Relaxed surfaces of CaPb2RuO6 (P21/c)

Miller indices refer to the conventional cell with roughly a = 5.7 Å, b = 5.9 Å, c = 10.0 Å, beta = 125.0°. A slab's termination, or an adsorbate's site, needn't be the most stable one. Unless it was free, the lattice is the bulk crystal's, which may come from another functional.

A (001) slab (4 Ca, 24 O, 8 Pb and 4 Ru atoms, net moment 8 μB), relaxed in r2SCAN with the first 18 atoms held:
40
Lattice="5.6614 0 0 0 5.9097 0 0 0 29.9766" pbc="T T F"
O 4.157 1.053 11.724
Ru 0.079 0 12.071
Ca 2.91 2.955 12.071
O 1.663 4.857 12.417
O 1.076 1.589 12.552
O 5.188 5.655 13.913
Pb 2.868 0.258 14.055
Pb 0.148 3.213 14.166
O 3.489 2.7 14.308
O 1.939 4.543 15.668
O 1.353 1.902 15.803
Ca 0.106 0 16.15
Ru 2.937 2.955 16.15
O 4.52 4.008 16.497
O 3.934 1.366 16.632
O 2.384 3.21 17.992
Pb 0.064 2.697 18.134
Pb 3.005 5.651 18.245
O 2.176 4.28 7.166
O 1.412 1.829 7.904
Ca 0.237 5.814 7.897
O 4.072 1.631 8.008
Ru 2.849 2.965 8.128
O 4.44 4.193 8.514
Pb 5.629 2.707 9.936
O 2.358 3.252 9.859
Pb 3.127 5.657 10.083
O 0.533 0.159 10.192
O 4.669 4.327 11.595
O 0.666 0.237 18.339
O 4.161 0.922 19.904
O 4.996 4.154 19.872
Ca 2.979 2.972 20.228
Ru 0.239 5.903 20.217
O 1.898 5.013 20.448
O 1.052 1.702 20.555
O 5.394 5.651 22.038
Pb 3.214 0.39 22.229
Pb 0.114 3.22 22.188
O 3.729 2.547 22.298

A (001) slab (8 Ca, 48 O, 16 Pb and 8 Ru atoms, net moment 16 μB), relaxed in r2SCAN with the first 38 atoms held:
80
Lattice="8.1839 0 0 0.3511 8.1764 0 0 0 31.3369" pbc="T T F"
Pb 6.401 2.234 11.731
Pb 2.485 6.322 11.731
Pb 2.386 2.154 11.843
Pb 6.654 6.242 11.843
O 0.41 3.474 11.985
O 4.678 7.563 11.985
O 4.586 1.781 13.345
O 0.67 5.869 13.345
O 2.273 0.377 13.48
O 6.54 4.465 13.48
Ru 0.212 4.05 13.827
Ca 4.304 4.05 13.827
Ca 0.388 8.138 13.827
Ru 4.48 8.138 13.827
O 2.068 3.635 14.173
O 6.336 7.723 14.173
O 7.939 2.231 14.308
O 4.022 6.319 14.308
O 3.931 0.537 15.668
O 8.198 4.625 15.668
Pb 1.955 1.858 15.811
Pb 6.222 5.946 15.811
Pb 6.123 1.778 15.922
Pb 2.207 5.866 15.922
O 4.889 3.808 16.064
O 0.973 7.896 16.064
O 2.486 3.652 17.424
O 6.753 7.74 17.424
O 7.904 1.815 17.559
O 3.987 5.903 17.559
Ca 0.231 4.031 17.906
Ru 4.322 4.031 17.906
Ru 0.406 8.119 17.906
Ca 4.498 8.119 17.906
O 4.658 2.159 18.252
O 0.741 6.247 18.252
O 1.892 0.322 18.387
O 6.159 4.41 18.387
Pb 2.223 2.019 7.417
O 3.901 0.697 7.608
Pb 5.891 1.77 7.702
O 4.638 3.786 7.691
Pb 2.14 6.239 7.772
O 0.935 0.134 7.925
Pb 6.029 5.998 7.864
O 3.998 6.061 9.072
O 6.733 7.865 9.085
O 2.469 3.51 9.323
O 7.863 1.922 9.512
Ru 4.32 4.05 9.551
O 0.85 6.27 9.647
Ru 0.071 0.106 9.694
O 6.251 4.686 9.669
Ca 4.106 0.054 9.791
Ca 0.294 4.064 9.83
O 4.881 2.235 9.868
O 1.871 0.329 10.427
O 4.052 4.36 11.449
O 7.59 0.118 11.543
O 7.748 0.138 19.76
O 3.788 4.244 19.774
Pb 2.376 6.276 19.876
Pb 6.496 2.26 19.962
Pb 2.294 2.074 20.078
O 0.376 3.421 20.068
Pb 6.797 6.084 20.081
O 4.716 7.4 20.081
O 0.581 5.79 21.256
O 2.244 0.04 21.384
O 6.464 4.247 21.484
Ru 4.563 7.917 21.791
O 4.349 1.507 22.035
O 6.366 7.543 22.037
Ru 0.231 3.922 22.055
Ca 4.272 4.137 22.082
Ca 0.415 8.047 22.064
O 2.037 3.611 22.157
O 7.998 2.175 22.261
O 4.024 6.487 22.695
O 8.12 4.706 23.529

A (11-1) slab (6 Ca, 36 O, 12 Pb and 6 Ru atoms, net moment 12 μB), relaxed in r2SCAN with the first 20 atoms held:
60
Lattice="8.1586 0 0 0.0367 8.1838 0 0 0 26.0519" pbc="T T F"
O 5.991 7.626 11.598
O 0.543 5.575 11.801
O 3.796 5.978 11.769
O 1.893 3.166 11.951
Ru 0.055 3.741 12.182
Ca 4.134 3.741 12.182
Ca 0.073 7.832 12.182
Ru 4.153 7.832 12.182
O 6.376 4.315 12.413
O 4.473 1.503 12.596
O 7.726 1.906 12.563
O 2.315 8.039 12.766
Pb 2.057 5.847 14.008
O 4.641 7.373 13.999
Pb 2.151 1.831 14.088
O 0.412 4.074 14.053
Pb 6.118 1.382 14.365
Pb 6.248 5.55 14.445
O 7.894 7.323 14.4
O 3.665 4.024 14.454
O 5.753 4.045 7.361
O 8.161 1.559 7.752
O 2.465 4.127 7.822
O 4.061 2.024 7.852
Ca 8.133 3.846 7.994
O 1.908 7.8 7.969
Ca 4.192 7.982 7.99
Ru 4.202 3.822 8.175
Ru 0.089 7.987 8.266
O 8.121 6.097 8.416
O 6.355 7.991 8.618
O 4.294 5.787 8.677
Pb 2.083 1.868 9.894
O 4.4 3.49 9.938
Pb 2.302 6.096 9.896
O 0.363 0.215 10.059
Pb 6.2 5.857 10.076
O 3.541 0.072 10.328
Pb 6.242 1.563 10.332
O 7.906 3.41 10.262
O 5.995 3.367 15.574
O 3.842 1.659 15.718
O 0.768 1.227 16.029
O 1.901 6.836 16.097
Ru 4.127 3.513 16.243
Ca 0.113 3.542 16.282
Ru 0.074 7.614 16.315
Ca 4.237 7.622 16.267
O 6.429 0.226 16.541
O 7.531 5.804 16.622
O 2.352 3.709 16.748
O 4.568 5.358 16.726
O 4.645 2.965 17.994
Pb 2.055 1.501 18.167
O 0.494 7.828 18.165
O 7.428 3.204 18.308
Pb 2.185 6.114 18.268
O 3.431 7.936 18.318
Pb 6.17 5.046 18.404
Pb 6.221 1.404 18.59

A (010) slab (4 Ca, 24 O, 8 Pb and 4 Ru atoms, net moment 7.9 μB), relaxed in r2SCAN:
40
Lattice="5.6614 0 0 -0.0529 8.1584 0 0 0 26.6173" pbc="T T F"
O 2.871 7.769 7.173
O 0.583 3.804 7.92
Pb -0.031 5.906 8.506
O 3.29 1.89 8.59
Ca 2.652 4.061 8.721
Ru 2.778 0.048 8.812
Pb 5.413 2.277 9.196
O 2.102 6.265 9.163
O 1.19 0.503 9.594
O 4.165 7.944 9.849
O 4.604 4.525 10.144
O 1.645 3.93 10.768
O 5.26 2.253 11.487
Pb 2.821 5.914 11.486
Ca 5.653 0.038 11.716
Ru 0.018 4.127 11.843
O 0.353 6.009 12.06
Pb 2.808 2.284 12.187
O 3.986 4.214 12.862
O 3.891 7.806 13.253
O 1.087 3.726 13.365
O 1.182 0.135 13.755
Pb 5.612 6.363 14.43
O 3.21 1.93 14.557
Ru 2.875 0.048 14.775
Ca 2.796 4.117 14.901
Pb 0.017 1.834 15.131
O 2.403 6.332 15.131
O 4.45 8.009 15.85
O 1.799 0.446 16.473
O 1.361 3.865 16.769
O 3.994 4.582 17.024
Pb 2.556 6.356 17.421
O 4.959 2.186 17.454
Ru 5.583 4.127 17.806
Ca 5.456 8.14 17.896
O 0.433 5.97 18.028
Pb 2.826 1.827 18.111
O 3.387 7.884 18.697
O 0.067 3.69 19.445
